Relaxed structures from a DFT study of these cases:
- an O vacancy with 2 N in place of 2 O beside it near the interface of amorphous HfO2 on amorphous InGa3Zn2O8
- an O vacancy near the interface of amorphous HfO2 on amorphous InGa3Zn2O8

They can include metastable forms and reference structures, such as a clean host or a free molecule. Learned potentials proposed many of the starting structures, and made any amorphous part.

A periodic cell (Ga30Hf40In10N2O157Zn20, charge +3, net moment 1 μB), relaxed in r2SCAN:
259
Lattice="11 0 0 0 11 0 0 0 25.96" pbc="T T T"
O 6.334 8.405 0.059
Ga 0.851 4.843 0.206
O 0.587 1.3 0.341
Ga 1.821 9.328 0.545
O 4.523 5.743 0.747
O 4.299 10.975 0.664
O 0.486 8.078 0.865
O 3.461 8.447 0.917
Zn 4.747 1.891 0.962
O 10.258 5.838 0.969
In 9.715 2.412 1.071
O 7.637 9.97 1.335
Zn 7.23 0.86 1.728
O 1.835 5.505 1.679
O 7.185 5.843 1.701
Zn 7.071 7.91 1.796
In 9.835 9.776 1.807
O 1.087 10.363 1.923
Ga 1.407 1.283 2.085
O 6.221 2.591 2.15
Zn 5.717 4.547 2.076
Ga 4.512 9.759 2.095
O 3.157 2.017 2.156
O 0.58 3.018 2.342
Ga 0.536 6.764 2.285
O 8.96 7.806 2.315
O 9.312 0.797 2.433
Ga 8.899 5.571 2.521
In 3.493 6.749 2.468
O 8.893 3.688 2.552
Zn 2.625 3.829 2.666
O 5.261 8.062 2.865
O 5.804 0.053 2.98
O 1.744 7.849 3.154
O 4.25 4.854 3.359
O 3.389 10.159 3.501
O 10.58 5.803 3.558
Zn 4.076 1.023 3.682
Zn 7.567 2.838 3.651
Ga 1.538 9.659 3.714
Ga 0.158 4.055 3.847
O 1.192 0.741 4.029
O 10.338 9.597 3.95
O 8.158 6.022 4.276
In 10.109 0.768 4.463
O 1.885 4.258 4.531
In 9.067 7.92 4.478
Ga 6.769 10.627 4.473
Ga 5.493 7.835 4.723
O 7.121 8.864 4.704
O 3.506 6.861 4.846
O 8.049 0.955 4.906
O 10.246 2.942 4.988
O 6.626 3.506 5.136
Ga 3.463 5.004 5.123
O 3.71 1.962 5.261
Ga 7.23 5.148 5.56
O 1.656 9.304 5.577
O 5.904 6.386 5.739
O 5.902 0.244 5.975
In 1.944 1.178 5.983
Ga 2.806 8.013 6.074
Zn 5.088 2.847 6.213
O 9.721 7.886 6.446
O 4.62 8.629 6.356
O 10.867 0.276 6.482
Zn 0.039 9.269 6.644
Ga 7.518 1.107 6.742
Ga 10.5 3.382 6.747
O 4.041 4.488 6.809
Ga 4.776 10.335 7.073
O 10.488 5.136 7.235
O 1.094 2.611 7.268
O 7.888 5.176 7.316
O 3.076 10.965 7.386
O 9.151 2.266 7.49
Zn 5.625 7.099 7.462
O 6.372 2.304 7.612
Ga 9.085 6.606 7.607
O 2.143 7.401 7.683
O 8.363 10.727 7.756
Ga 10.018 0.601 8.117
Zn 0.88 5.978 8.112
O 7.381 7.584 8.274
O 0.473 9.777 8.602
O 5.813 10.332 8.582
In 7.848 3.534 8.67
Ga 3.893 4.6 8.686
Ga 7.439 9.369 8.805
Ga 2.279 10.24 8.89
Zn 1.718 2.41 8.997
O 4.59 6.408 8.984
O 3.742 2.814 9.107
O 10.238 6.995 9.149
Zn 5.707 1.323 9.16
O 2.242 5.391 9.462
Ga 2.867 7.326 9.45
O 3.577 9.081 9.558
O 10.164 0.953 9.948
O 2.124 0.665 10.007
O 7.483 1.739 9.976
O 6.317 4.405 9.953
Ga 10.782 8.757 10.011
O 8.925 9.48 10.107
O 9.136 4.144 10.266
In 6.421 6.508 10.262
O 6.48 8.806 10.545
Ga 9.686 5.871 10.587
O 1.412 7.879 10.589
Ga 8.553 0.461 10.71
O 0.972 2.947 10.684
Ga 4.898 9.817 10.739
O 5.021 0.663 10.811
In 3.498 1.991 11.119
Ga 1.693 4.547 11.194
O 8.296 6.878 11.15
Zn 0.686 0.53 11.262
Zn 6.998 3.325 11.333
O 3.518 4.104 11.486
O 0.126 5.447 11.617
Ga 8.018 8.734 11.715
O 0.099 9.65 11.802
In 10.027 2.998 11.91
O 5.269 6.614 11.957
O 8.123 10.687 12.308
Ga 4.003 5.495 12.534
Ga 1.193 8.131 12.49
O 4.531 9.386 12.473
N 7.916 2.307 12.582
O 2.842 1.063 12.847
O 2.342 6.489 12.815
O 10.975 1.354 12.899
O 1.412 3.826 13.22
Zn 5.739 8.047 13.246
O 10.674 7.431 13.363
O 7.65 8.235 13.418
Zn 10.161 10.475 13.398
O 9.735 4.17 13.645
Zn 3.403 10.318 13.627
Hf 0.255 5.51 13.762
Hf 7.348 0.836 14.149
Hf 1.693 2.102 14.09
O 2.1 8.733 14.09
N 4.232 5.28 14.372
Zn 9.042 7.562 14.582
Hf 3.132 7.08 14.821
O 5.606 1.859 14.858
O 8.768 10.671 14.874
O 6.923 4.599 14.972
O 4.974 7.862 15.014
O 0.257 10.586 15.034
O 8.493 2.134 15.29
O 1.603 5.764 15.294
O 6.066 10.448 15.253
Hf 5.162 3.745 15.387
O 2.993 10.889 15.441
O 3.079 2.944 15.465
Hf 8.741 4.168 15.495
O 9.964 5.901 15.456
O 0.62 1.99 15.795
Hf 9.934 0.853 16.093
O 8.006 7.802 16.236
Hf 1.426 9.514 16.197
Hf 4.689 0.535 16.329
Hf 6.23 8.747 16.444
O 2.655 7.801 16.651
O 10.898 8.064 16.728
O 10.908 4.06 16.966
Hf 0.503 6.103 16.972
Hf 1.814 3.02 17.182
O 5.353 4.129 17.284
O 8.3 4.468 17.464
O 4.781 9.826 17.578
O 10.113 10.418 17.551
O 6.011 1.255 17.707
O 5.465 7.258 17.688
Hf 9.128 8.546 17.831
O 3.481 1.863 17.872
O 9.469 1.878 17.869
O 2.101 10.172 17.918
O 2.088 4.907 17.961
O 7.414 9.701 17.97
Hf 6.772 5.696 18.108
Hf 3.611 8.153 18.474
O 1.003 1.813 18.637
Hf 9.961 3.709 18.785
O 10.675 5.835 18.844
O 8.16 6.955 18.82
Hf 5.234 2.827 18.91
O 1.654 7.628 19.093
Hf 6.53 0.056 19.336
Hf 10.132 0.532 19.261
Hf 2.651 0.543 19.355
O 10.106 8.462 19.618
O 6.066 4.755 19.651
O 3.799 6.452 19.674
O 6.933 2.136 19.876
Hf 1.751 5.704 19.89
O 4.641 0.974 20.016
O 8.712 4.588 20.092
O 3.386 9.494 20.072
O 0.781 10.816 20.225
O 8.437 10.858 20.17
O 0.638 3.993 20.254
O 9.807 2.19 20.461
O 4.111 3.462 20.476
Hf 9.455 6.503 20.464
Hf 0.9 8.817 20.595
O 6.196 9.806 20.978
O 2.331 1.664 21.158
Hf 7.628 3.346 21.333
Hf 4.672 5.341 21.258
O 0.376 6.809 21.305
O 8.105 7.708 21.401
Hf 0.532 2.412 21.5
O 2.602 5.596 21.747
Hf 4.396 9.081 21.868
Hf 8.152 9.656 21.853
Hf 4.168 2.039 22.049
O 5.301 7.207 22.021
O 10.294 9.497 22.003
O 6.582 4.909 22.104
O 2.307 8.453 22.145
O 9.091 5.591 22.391
O 6.192 2.189 22.521
O 4.199 10.985 22.532
O 4.187 4.002 22.947
Hf 7.23 6.674 22.947
O 8.664 2.825 22.994
O 0.444 3.531 23.131
Hf 1.625 6.781 23.088
O 0.415 0.974 23.22
O 7.218 8.723 23.536
O 8.685 10.799 23.531
Hf 10.699 10.193 23.802
Hf 9.618 4.405 23.921
O 3.151 1.727 24.048
O 0.329 8.218 24.004
O 4.312 8.939 24.032
Hf 7.067 2.199 24.397
O 3.112 6.392 24.425
O 0.312 5.805 24.537
O 5.805 5.994 24.501
Hf 1.239 2.203 24.646
Hf 3.901 10.87 24.563
O 6.045 0.325 24.663
O 8.524 6.463 24.683
Hf 4.115 4.497 24.836
O 1.903 10.269 24.943
Hf 7.493 10.001 25.128
O 8.044 3.858 25.17
O 5.41 3.017 25.416
Hf 10.18 7.355 25.408
Hf 4.641 7.47 25.355
O 10.668 3.495 25.536
O 2.317 3.828 25.498
O 9.58 9.417 25.547
Zn 7.194 5.443 25.804
O 8.143 1.203 25.928

A periodic cell (Ga30Hf40In10N2O157Zn20, charge +3, net moment 1 μB), relaxed in r2SCAN:
259
Lattice="11 0 0 0 11 0 0 0 25.96" pbc="T T T"
O 6.352 8.35 0.028
Ga 0.832 4.825 0.204
O 0.578 1.286 0.35
Ga 1.808 9.305 0.544
O 4.535 5.712 0.7
O 4.312 10.968 0.657
O 0.497 8.032 0.839
O 3.464 8.426 0.875
Zn 4.741 1.884 0.97
O 10.232 5.815 0.971
In 9.714 2.392 1.085
O 7.6 9.959 1.316
Zn 7.208 0.842 1.728
O 1.825 5.487 1.661
O 7.182 5.828 1.697
Zn 7.067 7.894 1.791
In 9.807 9.783 1.821
O 1.052 10.334 1.922
Ga 1.385 1.259 2.103
O 3.137 2.003 2.149
O 6.208 2.579 2.147
Zn 5.725 4.537 2.104
Ga 4.507 9.744 2.077
Ga 0.522 6.743 2.281
O 8.959 7.816 2.302
O 0.558 2.993 2.358
In 3.474 6.75 2.416
O 9.277 0.79 2.457
O 8.872 3.666 2.549
Ga 8.898 5.546 2.521
Zn 2.616 3.816 2.664
O 5.239 8.055 2.828
O 5.786 0.041 2.997
O 1.733 7.834 3.133
O 4.229 4.902 3.335
O 3.359 10.129 3.465
O 10.577 5.777 3.55
Zn 4.04 0.981 3.668
Zn 7.577 2.787 3.659
Ga 1.515 9.629 3.727
Ga 0.154 4.035 3.87
O 1.155 0.712 4.036
O 10.31 9.593 3.969
O 8.174 6.025 4.261
In 10.076 0.762 4.504
O 1.888 4.267 4.502
In 9.04 7.928 4.486
Ga 6.736 10.631 4.511
Ga 5.418 7.864 4.693
O 7.082 8.86 4.689
O 8.01 0.973 4.931
O 3.454 6.919 4.894
O 10.233 2.943 5.022
O 6.591 3.522 5.081
Ga 3.441 5.064 5.101
O 3.671 1.875 5.256
Ga 7.207 5.155 5.513
O 5.855 6.369 5.63
O 1.638 9.317 5.598
O 5.88 0.238 6.022
In 1.906 1.115 6.002
Zn 5.056 2.823 6.119
Ga 2.799 8.048 6.189
O 4.623 8.681 6.356
O 10.804 0.282 6.537
O 9.721 7.879 6.453
O 3.982 4.408 6.732
Zn 0.015 9.284 6.679
Ga 7.458 1.131 6.783
Ga 10.494 3.385 6.792
Ga 4.767 10.357 7.163
O 1.102 2.605 7.254
O 10.498 5.144 7.282
O 7.852 5.225 7.278
Zn 5.715 7.159 7.336
O 3.042 10.951 7.44
O 9.103 2.298 7.529
O 6.299 2.36 7.585
Ga 9.07 6.621 7.626
O 2.132 7.54 7.825
O 8.297 10.731 7.757
Zn 0.883 6.099 8.104
Ga 9.913 0.595 8.182
O 7.359 7.656 8.268
In 7.752 3.604 8.638
Ga 3.913 4.619 8.584
O 4.588 6.401 8.683
O 0.395 9.787 8.655
O 5.777 10.435 8.694
Ga 7.433 9.434 8.876
Ga 2.219 10.178 8.919
Zn 1.789 2.346 8.95
Zn 5.463 1.533 9.204
O 3.753 2.865 9.195
O 10.185 6.934 9.198
O 2.266 5.402 9.415
O 3.556 9.125 9.628
Ga 3.023 7.299 9.697
O 6.218 4.555 9.948
O 2.036 0.643 10.01
O 9.929 0.928 10.003
O 7.256 1.937 9.97
Ga 10.735 8.697 10.032
O 8.924 9.271 10.128
In 6.203 6.646 10.169
O 9.009 4.143 10.326
O 0.922 2.923 10.61
Ga 9.542 5.882 10.639
O 6.391 8.819 10.58
O 1.366 7.872 10.675
Ga 4.858 9.925 10.746
O 4.88 0.773 10.892
Ga 8.368 0.957 11.014
Ga 1.59 4.566 10.971
Zn 0.515 0.488 11.165
O 4.314 6.842 11.178
O 8.066 6.776 11.196
In 3.279 1.977 11.297
Zn 7.024 3.569 11.319
O 0.053 5.397 11.607
O 3.253 4.065 11.699
Ga 7.974 8.689 11.661
O 0.001 9.635 11.88
In 10.097 3.197 11.995
O 7.888 10.688 12.252
Ga 3.791 5.646 12.412
N 7.803 2.341 12.499
O 4.506 9.557 12.532
Ga 1.063 8.155 12.555
O 10.609 1.272 12.715
O 2.451 0.946 12.9
O 2.159 6.488 12.975
O 1.01 3.636 13.3
Zn 9.897 10.461 13.271
O 10.552 7.386 13.389
O 7.645 8.255 13.411
Zn 5.84 8.733 13.541
O 9.468 4.428 13.635
Zn 3.25 10.344 13.7
Hf 0.28 5.508 13.817
Hf 7.15 0.832 14.07
Hf 1.163 1.85 14.174
N 4.444 5.44 14.173
O 1.986 8.759 14.165
O 5.361 2.006 14.417
Zn 8.93 7.391 14.61
O 8.687 10.661 14.775
Hf 3.124 7.137 14.854
Hf 5.608 3.915 15.04
O 0.395 0.044 15.146
O 4.918 8.026 15.054
O 7.978 2.142 15.346
O 10.524 2.427 15.313
O 5.924 10.616 15.257
O 1.71 5.687 15.352
O 2.525 2.365 15.592
O 7.163 4.952 15.579
O 10.116 5.858 15.578
O 3.155 10.667 15.633
Hf 9.163 3.972 15.661
Hf 9.637 0.841 16.1
Hf 4.447 1.116 16.129
O 7.883 7.739 16.278
Hf 1.363 9.633 16.293
Hf 6.144 8.93 16.581
O 4.816 3.441 16.692
O 2.582 7.778 16.7
O 10.911 8.083 16.672
O 0.112 4.045 17.042
Hf 0.686 6.192 17.047
Hf 1.929 3.108 17.365
O 8.611 4.436 17.548
O 10.293 10.41 17.475
O 5.877 1.16 17.586
Hf 7.059 5.846 17.61
O 5.435 7.231 17.553
Hf 9.189 8.551 17.778
O 7.582 9.845 17.816
O 9.364 1.833 17.884
O 3.43 1.805 17.995
O 2.122 10.114 18.006
O 2.259 4.98 18.066
O 4.986 9.691 18.104
Hf 3.648 8.104 18.511
O 0.918 1.829 18.569
Hf 5.292 2.841 18.748
O 8.273 6.953 18.742
Hf 10.058 3.65 18.834
O 6.095 4.684 18.832
O 10.757 5.803 18.871
O 1.647 7.591 19.094
Hf 10.096 0.466 19.245
Hf 6.422 10.985 19.269
Hf 2.68 0.485 19.426
O 10.146 8.524 19.563
O 6.93 2.094 19.771
O 3.833 6.498 19.768
Hf 1.741 5.699 19.965
O 4.651 0.952 20.053
O 8.803 4.539 20.144
O 8.392 10.812 20.133
O 3.242 9.472 20.17
O 0.705 3.941 20.285
O 0.762 10.874 20.275
O 4.329 3.506 20.427
Hf 9.467 6.479 20.446
O 9.812 2.129 20.465
Hf 0.946 8.835 20.6
O 6.167 9.771 20.979
O 2.376 1.733 21.125
Hf 7.669 3.239 21.261
Hf 4.636 5.36 21.3
O 0.374 6.824 21.31
O 8.092 7.691 21.33
Hf 0.532 2.332 21.526
O 6.615 4.92 21.799
O 2.591 5.572 21.804
Hf 8.137 9.634 21.819
Hf 4.382 9.071 21.897
Hf 4.229 2.035 22.001
O 10.29 9.483 21.986
O 5.298 7.198 22.071
O 2.281 8.442 22.211
O 9.102 5.623 22.403
O 6.236 2.169 22.493
O 4.19 10.988 22.53
O 4.223 3.988 22.928
Hf 7.243 6.645 22.901
O 8.682 2.81 22.966
O 0.441 3.493 23.13
Hf 1.595 6.778 23.128
O 0.434 0.938 23.216
O 7.251 8.67 23.513
O 8.67 10.78 23.513
Hf 10.675 10.168 23.794
Hf 9.615 4.39 23.91
O 3.153 1.73 24.048
O 0.284 8.2 24.012
O 4.32 8.942 24.033
Hf 7.085 2.167 24.387
O 5.814 5.933 24.436
O 3.107 6.37 24.42
O 0.288 5.789 24.547
O 6.049 0.299 24.641
Hf 3.892 10.876 24.566
Hf 1.24 2.185 24.656
O 8.503 6.436 24.679
Hf 4.114 4.457 24.836
O 1.903 10.258 24.948
O 8.025 3.846 25.13
Hf 7.482 9.965 25.113
Hf 4.656 7.435 25.315
O 5.411 2.979 25.396
Hf 10.14 7.341 25.425
O 10.65 3.476 25.534
O 2.304 3.815 25.492
O 9.563 9.408 25.553
Zn 7.176 5.425 25.798
O 8.142 1.19 25.929

A periodic cell (Ga30Hf40In10N2O157Zn20, charge +4), relaxed in r2SCAN:
259
Lattice="11 0 0 0 11 0 0 0 25.96" pbc="T T T"
O 6.299 8.347 0.004
O 0.604 1.278 0.331
Ga 0.828 4.782 0.265
Ga 1.813 9.283 0.534
O 4.495 5.689 0.725
O 4.305 10.94 0.66
O 0.616 7.913 0.775
O 3.466 8.418 0.92
Zn 4.756 1.852 0.971
O 10.24 5.761 0.974
In 9.666 2.416 1.057
O 7.653 9.925 1.347
O 1.825 5.475 1.722
O 7.174 5.837 1.681
Zn 7.241 0.811 1.76
Zn 7.076 7.924 1.789
In 9.767 9.811 1.816
O 1 10.306 1.877
Ga 1.377 1.278 2.072
O 3.134 2.014 2.131
Zn 5.737 4.54 2.115
Ga 4.532 9.722 2.101
O 6.177 2.57 2.17
O 0.566 3.031 2.317
Ga 0.486 6.735 2.3
O 9.067 7.773 2.263
O 9.311 0.836 2.434
O 8.842 3.665 2.546
Ga 8.872 5.538 2.514
In 3.455 6.758 2.469
Zn 2.659 3.821 2.696
O 5.257 8.027 2.877
O 5.767 0.01 3.039
O 1.673 7.819 3.206
O 4.269 4.9 3.389
O 3.326 10.148 3.422
Zn 4.035 0.993 3.623
Zn 7.533 2.811 3.647
O 10.537 5.756 3.579
Ga 1.498 9.646 3.667
Ga 0.197 4.044 3.858
O 1.166 0.729 3.973
O 10.317 9.614 3.981
O 8.061 6.075 4.216
In 10.074 0.792 4.434
In 9.047 7.92 4.418
O 1.921 4.304 4.532
Ga 6.724 10.593 4.533
Ga 5.49 7.761 4.741
O 7.1 8.829 4.748
O 8.003 0.949 4.915
O 3.537 6.947 4.862
O 10.268 2.917 4.975
O 6.582 3.583 5.09
Ga 3.503 5.069 5.144
O 3.673 1.924 5.228
Ga 7.272 5.188 5.583
O 1.741 9.462 5.579
O 5.853 6.32 5.845
In 1.947 0.977 5.941
Zn 5.187 2.616 6.021
O 5.93 0.214 6.09
Ga 2.826 8.099 6.111
O 9.884 7.781 6.314
O 10.769 0.258 6.434
O 4.633 8.689 6.4
Zn 0.015 9.3 6.484
Ga 10.566 3.237 6.745
Ga 7.587 1.102 6.779
O 3.598 4.727 6.998
O 0.023 4.976 7.113
O 8.291 5.115 7.142
Ga 4.827 10.333 7.225
O 1.137 2.404 7.265
Ga 9.713 6.285 7.322
O 3.14 0.027 7.474
O 6.391 2.329 7.524
O 9.126 2.261 7.491
Zn 5.601 7.239 7.496
Zn 1.8 5.391 7.589
O 2.128 7.392 7.669
O 8.36 10.721 7.838
Ga 10.024 0.608 8.137
O 7.238 7.715 8.386
O 0.499 9.773 8.488
In 7.751 3.594 8.648
O 5.759 10.446 8.837
Zn 2.008 2.4 8.889
Ga 4.283 4.662 8.859
Ga 7.512 9.448 8.947
Ga 2.258 10.267 8.904
O 10.259 6.88 9.011
Zn 5.518 1.578 9.124
O 4.584 6.714 9.093
O 3.93 2.791 9.166
O 6.12 4.717 9.305
Ga 2.819 7.358 9.466
O 2.495 5.447 9.582
Ga 10.77 8.552 9.647
O 3.501 9.122 9.641
O 10.403 1.124 9.807
O 9.322 4.174 9.915
O 2.131 0.615 10.1
O 7.284 2.061 10.072
In 6.461 6.621 10.136
O 9.106 9.233 10.134
Ga 9.861 5.821 10.45
O 1.451 3.116 10.622
O 1.234 8.036 10.697
O 6.625 8.855 10.72
Ga 4.967 9.847 10.66
In 10.391 2.847 11.028
O 5.022 0.759 11.059
Zn 0.544 0.237 11.16
In 3.284 1.979 11.299
Ga 2.035 4.791 11.337
O 8.384 6.597 11.251
O 0.232 5.383 11.547
Ga 6.62 1.602 11.632
O 3.822 3.974 11.627
Ga 8.303 8.488 11.617
O 5.94 6.24 12.233
O 10.767 9.814 12.198
O 4.544 9.31 12.38
Ga 0.858 8.358 12.538
O 10.644 1.489 12.559
O 2.765 6.279 12.588
O 7.534 0.444 12.723
Ga 4.425 5.271 12.726
O 2.479 0.943 12.929
Zn 7.704 5.62 13.032
N 5.935 2.833 13.077
Zn 9.488 10.984 13.055
O 1.287 3.749 13.231
Zn 5.863 8.159 13.198
O 10.563 7.294 13.295
O 9.284 4.47 13.401
O 7.844 8.355 13.356
Zn 3.334 10.251 13.453
Hf 0.116 5.359 13.653
O 5.249 2.112 13.948
O 1.969 8.614 14.021
Hf 1.152 1.967 14.075
N 4.336 5.149 14.588
Hf 7.013 0.679 14.65
Hf 3.175 6.923 14.686
Zn 9.229 7.618 14.699
O 5.017 7.875 14.929
O 7.249 5.098 14.961
O 8.726 10.789 15.002
O 10.304 2.447 15.085
O 1.542 5.797 15.141
O 0.536 0.099 15.23
Hf 5.734 3.878 15.237
O 3.169 10.471 15.334
O 7.514 2.439 15.351
Hf 9.008 4.005 15.549
O 10.046 5.78 15.503
O 5.774 10.475 15.549
O 2.259 2.457 15.664
Hf 1.486 9.511 16.091
Hf 9.923 0.813 16.194
O 8.02 7.876 16.154
Hf 6.184 8.601 16.493
O 2.663 7.73 16.589
O 10.896 8.075 16.559
Hf 4.185 0.175 16.874
Hf 0.614 6.134 16.932
O 0.004 3.958 17.018
O 5.535 3.971 17.184
Hf 1.831 3.076 17.439
O 8.366 4.374 17.427
O 5.47 7.071 17.621
O 10.23 10.348 17.597
O 5.856 1.105 17.659
O 2.369 10.351 17.72
Hf 9.14 8.515 17.823
O 9.351 1.819 17.867
O 2.181 5.021 17.937
O 4.855 9.574 17.903
O 7.453 9.667 17.946
O 3.434 1.861 18.042
Hf 6.823 5.568 18.1
Hf 3.568 7.96 18.497
O 0.88 1.661 18.563
O 8.162 6.919 18.735
Hf 9.927 3.669 18.793
O 10.655 5.78 18.784
Hf 5.25 2.757 18.887
O 1.587 7.585 19.007
Hf 10.081 0.479 19.299
Hf 6.489 10.952 19.356
Hf 2.581 0.489 19.542
O 5.99 4.706 19.61
O 10.096 8.404 19.599
O 3.753 6.399 19.723
O 6.914 2.053 19.831
Hf 1.691 5.662 19.917
O 4.603 0.854 20.03
O 8.633 4.562 20.03
O 0.689 3.875 20.113
O 3.182 9.415 20.077
O 0.74 10.731 20.212
O 8.399 10.801 20.191
Hf 9.417 6.468 20.433
O 9.768 2.178 20.462
O 4.138 3.364 20.486
Hf 0.895 8.737 20.635
O 6.15 9.727 20.983
O 2.276 1.671 21.189
Hf 7.618 3.263 21.345
Hf 4.652 5.251 21.298
O 0.354 6.732 21.262
O 8.066 7.65 21.358
Hf 0.467 2.397 21.567
O 2.553 5.497 21.745
Hf 4.334 9.001 21.896
Hf 8.131 9.589 21.889
O 5.27 7.139 22.012
O 10.287 9.442 21.987
Hf 4.18 1.993 22.095
O 6.577 4.839 22.073
O 2.275 8.344 22.165
O 9.085 5.531 22.336
O 6.2 2.118 22.487
O 4.13 10.925 22.514
Hf 7.22 6.619 22.942
O 8.669 2.794 22.991
O 4.186 3.949 22.957
O 0.451 3.56 23.113
Hf 1.591 6.67 23.135
O 0.385 0.96 23.203
O 7.249 8.645 23.539
O 8.694 10.729 23.536
Hf 10.696 10.138 23.809
Hf 9.584 4.415 23.951
O 0.281 8.145 23.971
O 4.288 8.886 24.008
O 3.152 1.68 24.051
Hf 7.08 2.144 24.42
O 3.103 6.33 24.396
O 5.797 5.936 24.475
O 6.038 0.258 24.63
O 0.287 5.75 24.564
O 8.545 6.368 24.645
Hf 3.899 10.817 24.574
Hf 1.237 2.176 24.658
Hf 4.113 4.452 24.873
O 1.885 10.219 24.92
O 8.025 3.821 25.175
Hf 7.483 9.953 25.187
O 5.404 2.956 25.399
Hf 10.172 7.324 25.442
Hf 4.645 7.424 25.367
O 10.652 3.443 25.508
O 2.298 3.794 25.506
O 9.611 9.376 25.551
Zn 7.173 5.416 25.803
O 8.146 1.174 25.888
